Relaxed crystal structures

SrLaCuN2 (P-3m1), relaxed in r2SCAN:
{"group": "P-3m1", "cell": {"a": 4.387, "c": 12.516}, "sites": [["Sr", "2d", "1/3", "2/3", 0.093], ["La", "2d", "1/3", "2/3", 0.3981], ["Cu", "2d", "1/3", "2/3", 0.7413], ["N", "2d", "1/3", "2/3", 0.5867], ["N", "2d", "1/3", "2/3", 0.8824]]}

SrLaCuN2 (I4mm), relaxed in r2SCAN:
{"group": "I4mm", "cell": {"a": 3.805, "c": 12.369}, "sites": [["Cu", "2a", 0, 0, 0], ["N", "2a", 0, 0, 0.1515], ["N", "2a", 0, 0, 0.8513], ["La", "2a", 0, 0, 0.3353], ["Sr", "2a", 0, 0, 0.6394]]}

SrLaCuN2 (Pnma), relaxed in r2SCAN:
{"group": "Pnma", "cell": {"a": 7.608, "b": 3.815, "c": 12.383}, "sites": [["La", "4c", 0.8719, 0.25, 0.9028], ["Sr", "4c", 0.3778, 0.25, 0.9015], ["Cu", "4c", 0.8749, 0.25, 0.2433], ["N", "4c", 0.8841, 0.25, 0.0915], ["N", "4c", 0.362, 0.25, 0.1089]]}

SrLaCuN2 (Pnma), relaxed in r2SCAN:
{"group": "Pnma", "cell": {"a": 7.133, "b": 5.268, "c": 9.956}, "sites": [["La", "4c", 0.8566, 0.25, 0.0969], ["Sr", "4c", 0.4635, 0.25, 0.8026], ["Cu", "4c", 0.302, 0.25, 0.0728], ["N", "4c", -0.0011, 0.25, 0.3108], ["N", "4c", 0.1329, 0.25, 0.9259]]}

SrLaCuN2 (P4mm), relaxed in r2SCAN:
{"group": "P4mm", "cell": {"a": 3.802, "c": 12.396}, "sites": [["N", "1a", 0, 0, 0], ["Sr", "1b", 0.5, 0.5, 0.0025], ["Cu", "1a", 0, 0, 0.149], ["N", "1a", 0, 0, 0.2976], ["Sr", "1b", 0.5, 0.5, 0.2955], ["La", "1a", 0, 0, 0.4941], ["N", "1b", 0.5, 0.5, 0.515], ["La", "1b", 0.5, 0.5, 0.7008], ["N", "1a", 0, 0, 0.7021], ["Cu", "1a", 0, 0, 0.8533]]}

SrLaCuN2 (Cmcm), relaxed in r2SCAN:
{"group": "Cmcm", "cell": {"a": 5.368, "b": 12.411, "c": 5.351}, "sites": [["La", "4c", 0, 0.1, 0.25], ["N", "4c", 0, 0.9135, 0.25], ["Cu", "4c", 0, 0.7603, 0.25], ["N", "4c", 0, 0.6143, 0.25], ["Sr", "4c", 0, 0.404, 0.25]]}

SrLaCuN2 (P4/nmm), relaxed in r2SCAN:
{"group": "P4/nmm", "origin": 2, "cell": {"a": 3.785, "c": 12.406}, "sites": [["La", "2c", 0.25, 0.25, 0.8985], ["N", "2c", 0.25, 0.25, 0.0877], ["Cu", "2c", 0.25, 0.25, 0.2427], ["N", "2c", 0.25, 0.25, 0.3856], ["Sr", "2c", 0.25, 0.25, 0.5957]]}

SrLaCuN2 (Cmce), relaxed in r2SCAN:
{"group": "Cmce", "cell": {"a": 5.368, "b": 12.386, "c": 10.789}, "sites": [["La", "8f", 0, 0.9017, 0.1243], ["N", "8f", 0, 0.0894, 0.1186], ["Cu", "8f", 0, 0.2411, 0.125], ["N", "8f", 0, 0.3889, 0.1329], ["Sr", "8f", 0, 0.5974, 0.1255]]}

SrLaCuN2 (P4/nmm), relaxed in r2SCAN:
{"group": "P4/nmm", "origin": 1, "cell": {"a": 5.372, "c": 12.396}, "sites": [["N", "2a", 0, 0, 0], ["Cu", "4f", 0, 0, 0.1478], ["N", "4f", 0, 0, 0.2976], ["La", "2b", 0, 0, 0.5], ["Sr", "2c", 0, 0.5, 0.9953], ["La", "2c", 0, 0.5, 0.2947], ["N", "2c", 0, 0.5, 0.4827], ["Sr", "2c", 0, 0.5, 0.6996]]}

SrLaCuN2 (I41/amd), relaxed in r2SCAN:
{"group": "I4_1/amd", "origin": 1, "cell": {"a": 5.361, "c": 24.837}, "sites": [["La", "8e", 0, 0, 0.0756], ["N", "8e", 0, 0, 0.1683], ["Cu", "8e", 0, 0, 0.2449], ["N", "8e", 0, 0, 0.3178], ["Sr", "8e", 0, 0, 0.4239]]}

SrLaCuN2 (Cmmm), relaxed in r2SCAN:
{"group": "Cmmm", "cell": {"a": 5.399, "b": 12.363, "c": 5.332}, "sites": [["La", "4i", 0, 0.1543, 0], ["N", "4i", 0, 0.347, 0], ["Cu", "2b", 0.5, 0, 0], ["Sr", "4j", 0, 0.3505, 0.5], ["N", "4j", 0, 0.1477, 0.5], ["Cu", "2d", 0, 0, 0.5]]}

SrLaCuN2 (C2/m), relaxed in r2SCAN:
{"group": "C2/m", "cell": {"a": 12.968, "b": 3.815, "c": 7.607, "beta": 107.15}, "sites": [["La", "4i", 0.1534, 0, 0.0805], ["Sr", "4i", 0.1508, 0, 0.5723], ["N", "4i", 0.3418, 0, 0.1638], ["Cu", "4i", 0.4934, 0, 0.2407], ["N", "4i", 0.3587, 0, 0.6923]]}
